Relaxed point defects in Tl2HfSe3 (P21/m)

Each is one defect in a periodic cell, named by the atoms that it adds and removes. Nearby atoms may have rearranged, and its site needn't be the most stable one. Unless it was free, the lattice is the bulk crystal's, which may come from another functional.

One Se vacancy (Hf12Se35Tl24), relaxed in r2SCAN+rVV10:
71
Lattice="-6.6728 0 -10.6018 -8.1453 -11.6455 -0.0813 -11.0904 -11.6455 20.9597" pbc="T T T"
Tl -14.36 -10.675 -8.881
Hf -10.259 -4.902 -8.902
Se -11.563 -6.818 -7.603
Se -8.197 -4.88 -7.36
Tl -9.456 -6.815 -5.327
Tl -9.455 -2.944 -5.322
Tl -13.706 -12.347 -5.2
Tl -13.706 -9.003 -5.2
Se -6.629 -2.809 -3.311
Se -11.435 -8.78 -3.143
Se -3.29 -0.925 -3.061
Tl -16.403 -12.348 -2.018
Tl -8.382 -8.686 -1.798
Hf -4.541 -2.894 -1.763
Tl -8.471 -4.76 -1.745
Hf -12.361 -10.675 -1.568
Se -13.748 -12.559 -0.286
Se -13.748 -8.791 -0.286
Se -5.618 -4.838 -0.205
Se -10.685 -6.797 0.059
Se -2.54 -2.907 0.141
Se -10.515 -10.675 0.151
Hf -19.877 -16.448 1.538
Tl -16.029 -14.519 1.45
Tl -7.847 -6.792 1.621
Hf -11.752 -12.668 1.688
Hf -11.752 -8.682 1.688
Se -21.193 -18.416 2.84
Se -13.047 -14.579 2.922
Se -13.01 -10.675 2.936
Se -17.815 -16.47 3.079
Se -9.678 -12.627 3.198
Se -9.678 -8.723 3.198
Tl -19.073 -18.406 5.118
Tl -14.976 -12.647 5.085
Tl -6.843 -4.981 5.13
Tl -10.861 -10.675 5.234
Se -16.238 -14.626 7.085
Se -16.231 -10.675 7.096
Se -8.102 -6.896 7.209
Se -12.87 -12.631 7.371
Se -12.87 -8.719 7.371
Se -4.75 -4.888 7.444
Hf -14.194 -14.568 8.639
Tl -17.999 -12.664 8.641
Hf -14.165 -10.675 8.638
Tl -9.73 -9.002 8.584
Tl -18.089 -16.59 8.695
Hf -6.014 -6.811 8.758
Se -23.382 -20.38 10.147
Se -15.236 -16.512 10.234
Se -15.237 -12.615 10.228
Se -20.306 -18.449 10.463
Se -12.161 -14.547 10.544
Se -12.153 -10.675 10.553
Tl -17.502 -18.476 11.971
Hf -21.343 -20.392 12.059
Tl -17.465 -14.558 12.06
Hf -13.198 -12.604 12.14
Tl -9.339 -10.675 12.132
Se -22.613 -22.321 13.389
Se -14.508 -14.532 13.438
Se -19.281 -20.38 13.603
Se -11.136 -12.615 13.684
Tl -16.448 -20.349 15.606
Tl -16.461 -16.369 15.569
Tl -12.401 -14.535 15.714
Tl -12.356 -10.675 15.723
Se -17.711 -18.37 17.605
Se -14.367 -16.463 17.883
Hf -15.667 -18.427 19.16
